Relaxed structures from a DFT study of AsH3 adsorbed on bare Co(0001)

They can include metastable forms and reference structures, such as a clean host or a free molecule. Learned potentials proposed many of the starting structures, and made any amorphous part.

A slab (AsCo64H3, net moment 115.1 μB), relaxed in r2SCAN+rVV10 with the first 32 atoms held:
68
Lattice="9.8533 0 0 -4.9267 8.5332 0 0 0 23" pbc="T T F"
Co 0 1.422 5
Co 2.463 1.422 5
Co 4.927 1.422 5
Co 7.39 1.422 5
Co -1.232 3.555 5
Co 1.232 3.555 5
Co 3.695 3.555 5
Co 6.158 3.555 5
Co -2.463 5.689 5
Co 0 5.689 5
Co 2.463 5.689 5
Co 4.927 5.689 5
Co -3.695 7.822 5
Co -1.232 7.822 5
Co 1.232 7.822 5
Co 3.695 7.822 5
Co 1.232 0.711 7.001
Co 3.695 0.711 7.001
Co 6.158 0.711 7.001
Co 8.622 0.711 7.001
Co 0 2.844 7.001
Co 2.463 2.844 7.001
Co 4.927 2.844 7.001
Co 7.39 2.844 7.001
Co -1.232 4.978 7.001
Co 1.232 4.978 7.001
Co 3.695 4.978 7.001
Co 6.158 4.978 7.001
Co -2.463 7.111 7.001
Co 0 7.111 7.001
Co 2.463 7.111 7.001
Co 4.927 7.111 7.001
Co -0.03 1.439 9.077
Co 2.411 1.439 9.08
Co 4.884 1.447 9.06
Co 7.35 1.446 9.059
Co -1.273 3.578 9.059
Co 1.19 3.582 9.058
Co 3.654 3.578 9.058
Co 6.117 3.579 9.067
Co -2.506 5.713 9.06
Co -0.042 5.713 9.06
Co 2.421 5.713 9.059
Co 4.887 5.713 9.059
Co -1.272 7.846 9.06
Co 1.19 7.846 9.06
Co 3.652 7.845 9.058
Co -3.736 7.859 9.08
Co 3.671 0.731 10.981
Co 6.124 0.729 10.988
Co 8.577 0.731 10.979
Co -0.039 2.874 10.98
Co 2.435 2.875 10.981
Co 4.892 2.865 10.992
Co 7.355 2.865 10.991
Co -1.264 4.998 10.988
Co 1.197 4.998 10.985
Co 3.659 4.999 10.987
Co 6.123 4.998 10.992
Co -2.492 7.121 10.981
Co -0.034 7.131 10.984
Co 2.429 7.131 10.985
Co 4.887 7.121 10.981
Co 1.196 0.732 11.1
As 1.2 0.733 13.409
H 0.094 0.043 14.174
H 2.353 0.12 14.171
H 1.154 2.037 14.171

A slab (AsCo64H3, net moment 115.1 μB), relaxed in r2SCAN+rVV10 with the first 32 atoms held:
68
Lattice="9.8533 0 0 -4.9267 8.5332 0 0 0 23" pbc="T T F"
Co 0 1.422 5
Co 2.463 1.422 5
Co 4.927 1.422 5
Co 7.39 1.422 5
Co -1.232 3.555 5
Co 1.232 3.555 5
Co 3.695 3.555 5
Co 6.158 3.555 5
Co -2.463 5.689 5
Co 0 5.689 5
Co 2.463 5.689 5
Co 4.927 5.689 5
Co -3.695 7.822 5
Co -1.232 7.822 5
Co 1.232 7.822 5
Co 3.695 7.822 5
Co 1.232 0.711 7.001
Co 3.695 0.711 7.001
Co 6.158 0.711 7.001
Co 8.622 0.711 7.001
Co 0 2.844 7.001
Co 2.463 2.844 7.001
Co 4.927 2.844 7.001
Co 7.39 2.844 7.001
Co -1.232 4.978 7.001
Co 1.232 4.978 7.001
Co 3.695 4.978 7.001
Co 6.158 4.978 7.001
Co -2.463 7.111 7.001
Co 0 7.111 7.001
Co 2.463 7.111 7.001
Co 4.927 7.111 7.001
Co -0.044 1.445 9.058
Co 4.886 1.445 9.06
Co 7.348 1.446 9.061
Co 2.422 1.46 9.082
Co -1.272 3.579 9.059
Co 1.202 3.573 9.078
Co 3.642 3.572 9.08
Co 6.116 3.581 9.059
Co -2.505 5.713 9.066
Co -0.041 5.712 9.058
Co 2.422 5.715 9.058
Co 4.885 5.711 9.059
Co -3.735 7.846 9.056
Co -1.275 7.848 9.06
Co 1.19 7.846 9.061
Co 3.652 7.846 9.06
Co 1.189 0.719 10.98
Co 3.665 0.723 10.983
Co 6.125 0.73 10.986
Co 8.586 0.729 10.987
Co -0.045 2.864 10.981
Co 4.904 2.864 10.979
Co 7.355 2.863 10.988
Co -1.267 4.998 10.989
Co 1.192 5.008 10.978
Co 3.665 5.006 10.982
Co 6.123 4.997 10.99
Co -2.5 7.131 10.99
Co -0.034 7.131 10.987
Co 2.428 7.131 10.986
Co 4.891 7.132 10.987
Co 2.427 2.864 11.104
As 2.433 2.843 13.418
H 2.983 1.655 14.174
H 1.137 2.954 14.188
H 3.186 3.904 14.188

A slab (AsCo64H3, net moment 115.3 μB), relaxed in r2SCAN+rVV10 with the first 32 atoms held:
68
Lattice="9.8533 0 0 -4.9267 8.5332 0 0 0 23" pbc="T T F"
Co 0 1.422 5
Co 2.463 1.422 5
Co 4.927 1.422 5
Co 7.39 1.422 5
Co -1.232 3.555 5
Co 1.232 3.555 5
Co 3.695 3.555 5
Co 6.158 3.555 5
Co -2.463 5.689 5
Co 0 5.689 5
Co 2.463 5.689 5
Co 4.927 5.689 5
Co -3.695 7.822 5
Co -1.232 7.822 5
Co 1.232 7.822 5
Co 3.695 7.822 5
Co 1.232 0.711 7.001
Co 3.695 0.711 7.001
Co 6.158 0.711 7.001
Co 8.622 0.711 7.001
Co 0 2.844 7.001
Co 2.463 2.844 7.001
Co 4.927 2.844 7.001
Co 7.39 2.844 7.001
Co -1.232 4.978 7.001
Co 1.232 4.978 7.001
Co 3.695 4.978 7.001
Co 6.158 4.978 7.001
Co -2.463 7.111 7.001
Co 0 7.111 7.001
Co 2.463 7.111 7.001
Co 4.927 7.111 7.001
Co -2.5 5.714 9.045
Co -0.038 1.444 9.058
Co 2.428 1.447 9.06
Co 4.895 1.444 9.052
Co 7.358 1.434 9.103
Co -1.269 3.578 9.057
Co 1.195 3.582 9.062
Co 3.659 3.58 9.06
Co 6.124 3.576 9.055
Co -0.034 5.716 9.056
Co 2.43 5.717 9.057
Co 4.889 5.716 9.057
Co -3.734 7.847 9.057
Co -1.263 7.847 9.055
Co 1.21 7.852 9.104
Co 3.65 7.853 9.108
Co 1.213 0.73 11.005
Co 3.651 0.732 10.997
Co -0.028 2.878 11.005
Co 2.432 2.868 10.978
Co 4.892 2.879 10.997
Co 7.358 2.882 10.995
Co -1.259 5 10.961
Co 1.193 4.995 11.005
Co 3.674 4.992 11.004
Co 6.127 4.998 10.959
Co -2.493 7.136 10.96
Co -0.044 7.129 10.995
Co 4.916 7.123 10.993
Co 6.107 0.747 11.104
Co 8.612 0.744 11.115
Co 2.435 7.111 11.113
H 4.888 1.449 12.029
H -0.002 1.451 12.041
H 2.443 5.684 12.039
As 7.332 0.036 12.901

A slab (AsCo64H3, net moment 115.5 μB), relaxed in r2SCAN+rVV10 with the first 32 atoms held:
68
Lattice="9.8533 0 0 -4.9267 8.5332 0 0 0 23" pbc="T T F"
Co 0 1.422 5
Co 2.463 1.422 5
Co 4.927 1.422 5
Co 7.39 1.422 5
Co -1.232 3.555 5
Co 1.232 3.555 5
Co 3.695 3.555 5
Co 6.158 3.555 5
Co -2.463 5.689 5
Co 0 5.689 5
Co 2.463 5.689 5
Co 4.927 5.689 5
Co -3.695 7.822 5
Co -1.232 7.822 5
Co 1.232 7.822 5
Co 3.695 7.822 5
Co 1.232 0.711 7.001
Co 3.695 0.711 7.001
Co 6.158 0.711 7.001
Co 8.622 0.711 7.001
Co 0 2.844 7.001
Co 2.463 2.844 7.001
Co 4.927 2.844 7.001
Co 7.39 2.844 7.001
Co -1.232 4.978 7.001
Co 1.232 4.978 7.001
Co 3.695 4.978 7.001
Co 6.158 4.978 7.001
Co -2.463 7.111 7.001
Co 0 7.111 7.001
Co 2.463 7.111 7.001
Co 4.927 7.111 7.001
Co -1.274 3.584 9.041
Co 3.675 3.577 9.046
Co -0.015 1.434 9.075
Co 2.423 1.433 9.097
Co 4.892 1.436 9.05
Co 7.356 1.438 9.052
Co 1.203 3.564 9.076
Co 6.123 3.582 9.056
Co -2.493 5.717 9.061
Co -0.025 5.707 9.066
Co 2.42 5.702 9.056
Co 4.893 5.72 9.056
Co -3.719 7.845 9.084
Co -1.26 7.843 9.079
Co 1.197 7.84 9.068
Co 3.663 7.837 9.057
Co 3.681 0.739 11.043
Co 6.146 0.713 11.007
Co 8.584 0.733 10.975
Co -0.088 2.869 10.999
Co 2.487 2.876 11.014
Co 4.915 2.864 11.007
Co 7.372 2.87 10.965
Co -1.262 4.989 11.004
Co 1.224 4.972 11.032
Co 3.681 4.99 10.962
Co 6.123 4.983 10.975
Co -0.022 7.107 11.007
Co 2.441 7.117 10.962
Co 4.905 7.136 11.014
Co 1.216 0.736 11.137
Co -2.484 7.136 11.055
H 4.958 1.442 12.028
H -1.268 6.4 12.006
H -3.712 7.805 12.077
As 1.173 2.465 12.838

A slab (AsCo64H3, net moment 103.5 μB), relaxed in rev-vdW-DF2 with the first 32 atoms held:
68
Lattice="9.8918 0 0 -4.9459 8.5665 0 0 0 23.0897" pbc="T T F"
Co 0 1.428 5.019
Co 2.473 1.428 5.019
Co 4.946 1.428 5.019
Co 7.419 1.428 5.019
Co -1.237 3.569 5.019
Co 1.237 3.569 5.019
Co 3.709 3.569 5.019
Co 6.182 3.569 5.019
Co -2.473 5.711 5.019
Co 0 5.711 5.019
Co 2.473 5.711 5.019
Co 4.946 5.711 5.019
Co -3.709 7.853 5.019
Co -1.237 7.853 5.019
Co 1.237 7.853 5.019
Co 3.709 7.853 5.019
Co 1.237 0.714 7.028
Co 3.709 0.714 7.028
Co 6.182 0.714 7.028
Co 8.656 0.714 7.028
Co 0 2.855 7.028
Co 2.473 2.855 7.028
Co 4.946 2.855 7.028
Co 7.419 2.855 7.028
Co -1.237 4.997 7.028
Co 1.237 4.997 7.028
Co 3.709 4.997 7.028
Co 6.182 4.997 7.028
Co -2.473 7.139 7.028
Co 0 7.139 7.028
Co 2.473 7.139 7.028
Co 4.946 7.139 7.028
Co 0.02 1.417 9.077
Co 2.471 1.416 9.075
Co 4.954 1.424 9.069
Co 7.429 1.424 9.071
Co -1.229 3.562 9.07
Co 1.245 3.566 9.064
Co 3.718 3.563 9.069
Co 6.191 3.564 9.072
Co -2.466 5.706 9.069
Co 0.009 5.706 9.068
Co 2.482 5.706 9.068
Co 4.955 5.706 9.069
Co -1.225 7.846 9.063
Co 1.245 7.847 9.068
Co 3.717 7.847 9.064
Co -3.7 7.86 9.075
Co 3.729 0.71 11.002
Co 6.188 0.709 11.016
Co 8.648 0.712 11.004
Co -0.002 2.864 11.003
Co 2.485 2.862 11.003
Co 4.953 2.853 11.017
Co 7.423 2.853 11.019
Co -1.23 4.994 11.016
Co 1.242 4.995 11.011
Co 3.714 4.995 11.016
Co 6.188 4.993 11.017
Co -2.461 7.124 11.002
Co 0.007 7.135 11.012
Co 2.478 7.135 11.011
Co 4.946 7.125 11.003
Co 1.242 0.711 11.099
As 1.247 0.708 13.416
H 0.037 0.189 14.189
H 1.404 2.014 14.19
H -2.643 8.483 14.183

A slab (AsCo64H3, net moment 105.6 μB), relaxed in vdW-DF2 with the first 32 atoms held:
68
Lattice="10.2031 0 0 -5.1016 8.8362 0 0 0 23.8165" pbc="T T F"
Co 0 1.472 5.178
Co 2.55 1.472 5.178
Co 5.102 1.472 5.178
Co 7.652 1.472 5.178
Co -1.276 3.681 5.178
Co 1.276 3.681 5.178
Co 3.826 3.681 5.178
Co 6.377 3.681 5.178
Co -2.55 5.891 5.178
Co 0 5.891 5.178
Co 2.55 5.891 5.178
Co 5.102 5.891 5.178
Co -3.826 8.1 5.178
Co -1.276 8.1 5.178
Co 1.276 8.1 5.178
Co 3.826 8.1 5.178
Co 1.276 0.736 7.25
Co 3.826 0.736 7.25
Co 6.377 0.736 7.25
Co 8.928 0.736 7.25
Co 0 2.945 7.25
Co 2.55 2.945 7.25
Co 5.102 2.945 7.25
Co 7.652 2.945 7.25
Co -1.276 5.155 7.25
Co 1.276 5.155 7.25
Co 3.826 5.155 7.25
Co 6.377 5.155 7.25
Co -2.55 7.363 7.25
Co 0 7.363 7.25
Co 2.55 7.363 7.25
Co 5.102 7.363 7.25
Co 0.028 1.456 9.378
Co 2.546 1.455 9.377
Co 5.113 1.468 9.354
Co 7.666 1.468 9.355
Co -1.265 3.672 9.355
Co 1.287 3.677 9.352
Co 3.839 3.673 9.354
Co 6.389 3.675 9.362
Co -2.541 5.883 9.354
Co 0.012 5.884 9.356
Co 2.562 5.884 9.356
Co 5.115 5.884 9.354
Co -3.814 8.113 9.377
Co -1.261 8.091 9.351
Co 1.287 8.093 9.356
Co 3.836 8.092 9.352
Co 3.855 0.73 11.342
Co 8.917 0.731 11.344
Co -0.001 2.957 11.344
Co 2.569 2.956 11.342
Co -2.531 7.341 11.342
Co 5.102 7.342 11.342
Co 6.386 0.73 11.36
Co 5.111 2.94 11.36
Co 7.661 2.94 11.363
Co -1.266 5.149 11.36
Co 3.835 5.149 11.359
Co 6.386 5.148 11.361
Co 1.285 5.15 11.357
Co 0.011 7.357 11.358
Co 2.559 7.357 11.357
Co 1.283 0.732 11.501
As 1.293 0.723 13.966
H 2.441 0.073 14.744
H 0.164 0.054 14.755
H 1.285 2.035 14.757

A slab (AsCo64H3, net moment 108.1 μB), relaxed in RPBE with the first 32 atoms held:
68
Lattice="10.0524 0 0 -5.0262 8.7056 0 0 0 23.4646" pbc="T T F"
Co 0 1.451 5.101
Co 2.513 1.451 5.101
Co 5.027 1.451 5.101
Co 7.539 1.451 5.101
Co -1.257 3.627 5.101
Co 1.257 3.627 5.101
Co 3.77 3.627 5.101
Co 6.282 3.627 5.101
Co -2.513 5.804 5.101
Co 0 5.804 5.101
Co 2.513 5.804 5.101
Co 5.026 5.804 5.101
Co -3.77 7.98 5.101
Co -1.257 7.98 5.101
Co 1.257 7.98 5.101
Co 3.77 7.98 5.101
Co 1.257 0.725 7.142
Co 3.77 0.725 7.142
Co 6.282 0.725 7.142
Co 8.796 0.725 7.142
Co 0 2.901 7.142
Co 2.513 2.901 7.142
Co 5.027 2.901 7.142
Co 7.539 2.901 7.142
Co -1.257 5.079 7.142
Co 1.257 5.079 7.142
Co 3.77 5.079 7.142
Co 6.282 5.079 7.142
Co -2.513 7.255 7.142
Co 0 7.255 7.142
Co 2.513 7.255 7.142
Co 5.027 7.255 7.142
Co 0.014 1.443 9.24
Co 2.5 1.442 9.239
Co 5.025 1.452 9.222
Co 7.541 1.452 9.223
Co -1.257 3.625 9.223
Co 1.256 3.629 9.22
Co 3.769 3.625 9.221
Co 6.282 3.627 9.227
Co -2.515 5.804 9.222
Co 0 5.803 9.221
Co 2.513 5.804 9.221
Co 5.028 5.805 9.221
Co -3.769 7.996 9.239
Co -1.254 7.979 9.22
Co 1.257 7.98 9.221
Co 3.768 7.979 9.22
Co 3.784 0.725 11.182
Co 6.282 0.724 11.193
Co 8.78 0.726 11.183
Co -0.008 2.915 11.183
Co 2.519 2.913 11.182
Co 5.026 2.902 11.193
Co 7.538 2.903 11.195
Co -1.256 5.079 11.193
Co 1.256 5.079 11.188
Co 3.769 5.079 11.19
Co 6.282 5.078 11.193
Co -2.506 7.242 11.182
Co 5.019 7.243 11.182
Co 0.001 7.254 11.189
Co 2.512 7.254 11.188
Co 1.254 0.726 11.315
As 1.257 0.724 13.681
H 2.358 0.008 14.464
H 0.089 0.127 14.467
H 1.326 2.032 14.469

A slab (Co64, net moment 103.8 μB), relaxed in rev-vdW-DF2 with the first 32 atoms held:
64
Lattice="9.8918 0 0 -4.9459 8.5665 0 0 0 23.0897" pbc="T T F"
Co 0 1.428 5.019
Co 2.473 1.428 5.019
Co 4.946 1.428 5.019
Co 7.419 1.428 5.019
Co -1.237 3.569 5.019
Co 1.237 3.569 5.019
Co 3.709 3.569 5.019
Co 6.182 3.569 5.019
Co -2.473 5.711 5.019
Co 0 5.711 5.019
Co 2.473 5.711 5.019
Co 4.946 5.711 5.019
Co -3.709 7.853 5.019
Co -1.237 7.853 5.019
Co 1.237 7.853 5.019
Co 3.709 7.853 5.019
Co 1.237 0.714 7.028
Co 3.709 0.714 7.028
Co 6.182 0.714 7.028
Co 8.656 0.714 7.028
Co 0 2.855 7.028
Co 2.473 2.855 7.028
Co 4.946 2.855 7.028
Co 7.419 2.855 7.028
Co -1.237 4.997 7.028
Co 1.237 4.997 7.028
Co 3.709 4.997 7.028
Co 6.182 4.997 7.028
Co -2.473 7.139 7.028
Co 0 7.139 7.028
Co 2.473 7.139 7.028
Co 4.946 7.139 7.028
Co 0.005 1.425 9.071
Co 2.478 1.425 9.071
Co 4.951 1.425 9.071
Co 7.424 1.425 9.071
Co -1.231 3.567 9.071
Co 1.242 3.567 9.071
Co 3.714 3.567 9.071
Co 6.187 3.567 9.071
Co -2.468 5.708 9.071
Co 0.005 5.708 9.071
Co 2.478 5.708 9.071
Co 4.951 5.708 9.071
Co -3.704 7.85 9.071
Co -1.232 7.85 9.071
Co 3.714 7.85 9.071
Co 1.241 7.85 9.071
Co 1.236 0.714 11.015
Co 3.709 0.714 11.016
Co 6.182 0.715 11.015
Co 8.655 0.715 11.015
Co 0 2.856 11.015
Co 2.473 2.856 11.015
Co 4.946 2.856 11.015
Co 7.419 2.856 11.015
Co -1.237 4.998 11.015
Co 1.236 4.998 11.016
Co 3.709 4.998 11.015
Co 6.182 4.997 11.016
Co -2.473 7.139 11.016
Co 0 7.139 11.016
Co 2.473 7.139 11.016
Co 4.946 7.139 11.016

A slab (Co64, net moment 105.9 μB), relaxed in vdW-DF2 with the first 32 atoms held:
64
Lattice="10.2031 0 0 -5.1016 8.8362 0 0 0 23.8165" pbc="T T F"
Co 0 1.472 5.178
Co 2.55 1.472 5.178
Co 5.102 1.472 5.178
Co 7.652 1.472 5.178
Co -1.276 3.681 5.178
Co 1.276 3.681 5.178
Co 3.826 3.681 5.178
Co 6.377 3.681 5.178
Co -2.55 5.891 5.178
Co 0 5.891 5.178
Co 2.55 5.891 5.178
Co 5.102 5.891 5.178
Co -3.826 8.1 5.178
Co -1.276 8.1 5.178
Co 1.276 8.1 5.178
Co 3.826 8.1 5.178
Co 1.276 0.736 7.25
Co 3.826 0.736 7.25
Co 6.377 0.736 7.25
Co 8.928 0.736 7.25
Co 0 2.945 7.25
Co 2.55 2.945 7.25
Co 5.102 2.945 7.25
Co 7.652 2.945 7.25
Co -1.276 5.155 7.25
Co 1.276 5.155 7.25
Co 3.826 5.155 7.25
Co 6.377 5.155 7.25
Co -2.55 7.363 7.25
Co 0 7.363 7.25
Co 2.55 7.363 7.25
Co 5.102 7.363 7.25
Co 0.007 1.469 9.36
Co 2.557 1.469 9.36
Co 5.108 1.469 9.36
Co 7.659 1.469 9.36
Co -1.269 3.678 9.36
Co 1.282 3.679 9.36
Co 3.833 3.678 9.36
Co 6.384 3.678 9.36
Co -2.544 5.887 9.36
Co 0.006 5.887 9.36
Co 2.557 5.887 9.36
Co 5.108 5.887 9.36
Co -3.82 8.096 9.36
Co -1.269 8.096 9.36
Co 1.282 8.096 9.36
Co 3.833 8.096 9.36
Co 1.279 0.735 11.361
Co 3.83 0.735 11.361
Co 6.381 0.735 11.36
Co 8.932 0.735 11.36
Co 0.004 2.944 11.36
Co 2.555 2.944 11.36
Co 5.106 2.943 11.36
Co 7.656 2.944 11.361
Co -1.271 5.153 11.361
Co 1.279 5.153 11.361
Co 3.83 5.153 11.36
Co 6.381 5.152 11.361
Co -2.547 7.361 11.361
Co 0.004 7.362 11.361
Co 2.555 7.362 11.361
Co 5.106 7.362 11.361

A slab (Co64, net moment 108.5 μB), relaxed in RPBE with the first 32 atoms held:
64
Lattice="10.0524 0 0 -5.0262 8.7056 0 0 0 23.4646" pbc="T T F"
Co 0 1.451 5.101
Co 2.513 1.451 5.101
Co 5.027 1.451 5.101
Co 7.539 1.451 5.101
Co -1.257 3.627 5.101
Co 1.257 3.627 5.101
Co 3.77 3.627 5.101
Co 6.282 3.627 5.101
Co -2.513 5.804 5.101
Co 0 5.804 5.101
Co 2.513 5.804 5.101
Co 5.026 5.804 5.101
Co -3.77 7.98 5.101
Co -1.257 7.98 5.101
Co 1.257 7.98 5.101
Co 3.77 7.98 5.101
Co 1.257 0.725 7.142
Co 3.77 0.725 7.142
Co 6.282 0.725 7.142
Co 8.796 0.725 7.142
Co 0 2.901 7.142
Co 2.513 2.901 7.142
Co 5.027 2.901 7.142
Co 7.539 2.901 7.142
Co -1.257 5.079 7.142
Co 1.257 5.079 7.142
Co 3.77 5.079 7.142
Co 6.282 5.079 7.142
Co -2.513 7.255 7.142
Co 0 7.255 7.142
Co 2.513 7.255 7.142
Co 5.027 7.255 7.142
Co -0.005 1.454 9.224
Co 2.508 1.454 9.224
Co 5.021 1.454 9.224
Co 7.534 1.454 9.224
Co -1.262 3.631 9.224
Co 1.251 3.631 9.224
Co 3.764 3.631 9.224
Co 6.277 3.631 9.224
Co -2.519 5.807 9.224
Co -0.006 5.807 9.224
Co 2.507 5.807 9.224
Co 5.021 5.807 9.224
Co -3.775 7.983 9.224
Co -1.262 7.983 9.224
Co 1.251 7.984 9.224
Co 3.764 7.984 9.224
Co 1.249 0.73 11.192
Co 3.762 0.73 11.193
Co 6.275 0.731 11.192
Co 8.789 0.731 11.192
Co -0.008 2.907 11.192
Co 2.505 2.907 11.192
Co 5.019 2.907 11.192
Co 7.532 2.907 11.192
Co -1.264 5.083 11.192
Co 1.249 5.083 11.193
Co 3.762 5.083 11.192
Co 6.275 5.083 11.193
Co -2.521 7.259 11.193
Co -0.008 7.26 11.193
Co 2.505 7.26 11.193
Co 5.019 7.26 11.193

The free adsorbate (AsH3), relaxed in rev-vdW-DF2:
4
AsH3
As 0.364 -0.511 -0.171
H -1.157 -0.552 0.013
H 0.531 0.274 1.135
H 0.262 0.79 -0.976

The free adsorbate (AsH3), relaxed in vdW-DF2:
4
AsH3
As 0.362 -0.509 -0.171
H -1.165 -0.559 0.012
H 0.537 0.274 1.142
H 0.266 0.794 -0.984

The free adsorbate (AsH3), relaxed in RPBE:
4
AsH3
As 0.364 -0.512 -0.172
H -1.16 -0.554 0.012
H 0.533 0.274 1.138
H 0.263 0.792 -0.979

A slab (AsCo64H3, net moment 102.7 μB), relaxed in rev-vdW-DF2 with the first 32 atoms held:
68
Lattice="9.8918 0 0 -4.9459 8.5665 0 0 0 23.0897" pbc="T T F"
Co 0 1.428 5.019
Co 2.473 1.428 5.019
Co 4.946 1.428 5.019
Co 7.419 1.428 5.019
Co -1.237 3.569 5.019
Co 1.237 3.569 5.019
Co 3.709 3.569 5.019
Co 6.182 3.569 5.019
Co -2.473 5.711 5.019
Co 0 5.711 5.019
Co 2.473 5.711 5.019
Co 4.946 5.711 5.019
Co -3.709 7.853 5.019
Co -1.237 7.853 5.019
Co 1.237 7.853 5.019
Co 3.709 7.853 5.019
Co 1.237 0.714 7.028
Co 3.709 0.714 7.028
Co 6.182 0.714 7.028
Co 8.656 0.714 7.028
Co 0 2.855 7.028
Co 2.473 2.855 7.028
Co 4.946 2.855 7.028
Co 7.419 2.855 7.028
Co -1.237 4.997 7.028
Co 1.237 4.997 7.028
Co 3.709 4.997 7.028
Co 6.182 4.997 7.028
Co -2.473 7.139 7.028
Co 0 7.139 7.028
Co 2.473 7.139 7.028
Co 4.946 7.139 7.028
Co -1.241 3.577 9.043
Co 3.722 3.572 9.044
Co 0.01 1.425 9.076
Co 2.468 1.422 9.081
Co 4.949 1.427 9.069
Co 7.423 1.426 9.066
Co 1.24 3.566 9.074
Co 6.183 3.571 9.065
Co -2.469 5.714 9.075
Co 0.003 5.713 9.074
Co 2.474 5.708 9.061
Co 4.949 5.714 9.062
Co -3.704 7.849 9.062
Co -1.234 7.85 9.076
Co 1.24 7.852 9.067
Co 3.711 7.85 9.063
Co 3.721 0.724 11.048
Co 6.191 0.708 11.028
Co 8.641 0.714 11.012
Co -0.039 2.867 11.018
Co 2.497 2.874 11.018
Co 4.949 2.861 11.03
Co 7.429 2.863 10.998
Co -1.234 4.99 11.024
Co 1.251 4.99 11.027
Co 3.714 4.993 10.988
Co 6.175 4.983 11.002
Co 0.011 7.134 11.028
Co 2.476 7.136 10.992
Co 4.942 7.134 11.019
Co 1.239 0.701 11.096
Co -2.47 7.142 11.056
H 4.992 1.435 12.033
H -1.225 6.407 12.015
H -3.724 7.869 12.046
As 1.225 2.262 12.834

A slab (AsCo64H3, net moment 105 μB), relaxed in vdW-DF2 with the first 32 atoms held:
68
Lattice="10.2031 0 0 -5.1016 8.8362 0 0 0 23.8165" pbc="T T F"
Co 0 1.472 5.178
Co 2.55 1.472 5.178
Co 5.102 1.472 5.178
Co 7.652 1.472 5.178
Co -1.276 3.681 5.178
Co 1.276 3.681 5.178
Co 3.826 3.681 5.178
Co 6.377 3.681 5.178
Co -2.55 5.891 5.178
Co 0 5.891 5.178
Co 2.55 5.891 5.178
Co 5.102 5.891 5.178
Co -3.826 8.1 5.178
Co -1.276 8.1 5.178
Co 1.276 8.1 5.178
Co 3.826 8.1 5.178
Co 1.276 0.736 7.25
Co 3.826 0.736 7.25
Co 6.377 0.736 7.25
Co 8.928 0.736 7.25
Co 0 2.945 7.25
Co 2.55 2.945 7.25
Co 5.102 2.945 7.25
Co 7.652 2.945 7.25
Co -1.276 5.155 7.25
Co 1.276 5.155 7.25
Co 3.826 5.155 7.25
Co 6.377 5.155 7.25
Co -2.55 7.363 7.25
Co 0 7.363 7.25
Co 2.55 7.363 7.25
Co 5.102 7.363 7.25
Co 5.109 1.47 9.347
Co -1.274 3.689 9.331
Co 3.841 3.68 9.336
Co 2.555 5.886 9.341
Co 5.109 5.895 9.349
Co 3.833 8.095 9.348
Co 0.019 1.47 9.374
Co 2.546 1.466 9.384
Co 7.659 1.468 9.35
Co 1.281 3.67 9.37
Co 6.379 3.682 9.351
Co -2.542 5.894 9.365
Co 0.007 5.891 9.356
Co -3.815 8.098 9.353
Co -1.27 8.095 9.366
Co 1.283 8.098 9.359
Co 8.906 0.733 11.344
Co 7.674 2.956 11.334
Co 3.837 5.148 11.326
Co 6.37 5.129 11.339
Co 2.56 7.358 11.331
Co 3.846 0.746 11.386
Co 6.395 0.725 11.377
Co -0.044 2.955 11.389
Co 2.574 2.967 11.389
Co 5.11 2.95 11.379
Co -1.268 5.143 11.372
Co 1.302 5.153 11.356
Co -2.542 7.366 11.416
Co 0.018 7.35 11.372
Co 5.101 7.357 11.367
Co 1.287 0.721 11.481
H -1.255 6.603 12.343
H 5.154 1.472 12.364
H -3.843 8.082 12.389
As 1.256 2.346 13.251

A slab (AsCo64H3, net moment 107.8 μB), relaxed in RPBE with the first 32 atoms held:
68
Lattice="10.0524 0 0 -5.0262 8.7056 0 0 0 23.4646" pbc="T T F"
Co 0 1.451 5.101
Co 2.513 1.451 5.101
Co 5.027 1.451 5.101
Co 7.539 1.451 5.101
Co -1.257 3.627 5.101
Co 1.257 3.627 5.101
Co 3.77 3.627 5.101
Co 6.282 3.627 5.101
Co -2.513 5.804 5.101
Co 0 5.804 5.101
Co 2.513 5.804 5.101
Co 5.026 5.804 5.101
Co -3.77 7.98 5.101
Co -1.257 7.98 5.101
Co 1.257 7.98 5.101
Co 3.77 7.98 5.101
Co 1.257 0.725 7.142
Co 3.77 0.725 7.142
Co 6.282 0.725 7.142
Co 8.796 0.725 7.142
Co 0 2.901 7.142
Co 2.513 2.901 7.142
Co 5.027 2.901 7.142
Co 7.539 2.901 7.142
Co -1.257 5.079 7.142
Co 1.257 5.079 7.142
Co 3.77 5.079 7.142
Co 6.282 5.079 7.142
Co -2.513 7.255 7.142
Co 0 7.255 7.142
Co 2.513 7.255 7.142
Co 5.027 7.255 7.142
Co 0.007 1.452 9.233
Co 2.502 1.45 9.244
Co 5.023 1.453 9.218
Co 7.536 1.453 9.219
Co -1.268 3.641 9.2
Co 1.254 3.625 9.233
Co 3.774 3.634 9.203
Co 6.276 3.635 9.218
Co -2.515 5.812 9.227
Co -0.001 5.809 9.227
Co 2.506 5.805 9.215
Co 5.022 5.814 9.216
Co -3.768 7.983 9.222
Co -1.259 7.982 9.232
Co 1.254 7.983 9.226
Co 3.765 7.983 9.217
Co 3.779 0.739 11.233
Co 6.29 0.721 11.207
Co 8.778 0.729 11.188
Co -0.047 2.917 11.202
Co 2.535 2.921 11.21
Co 5.028 2.907 11.207
Co 7.548 2.915 11.172
Co -1.257 5.077 11.205
Co 1.269 5.071 11.209
Co 3.774 5.076 11.163
Co 6.272 5.067 11.176
Co 0.006 7.248 11.208
Co -2.511 7.26 11.242
Co 2.514 7.253 11.167
Co 5.025 7.259 11.2
Co 1.261 0.718 11.295
H 5.075 1.456 12.204
H -1.255 6.519 12.187
H -3.774 7.982 12.227
As 1.224 2.328 13.039
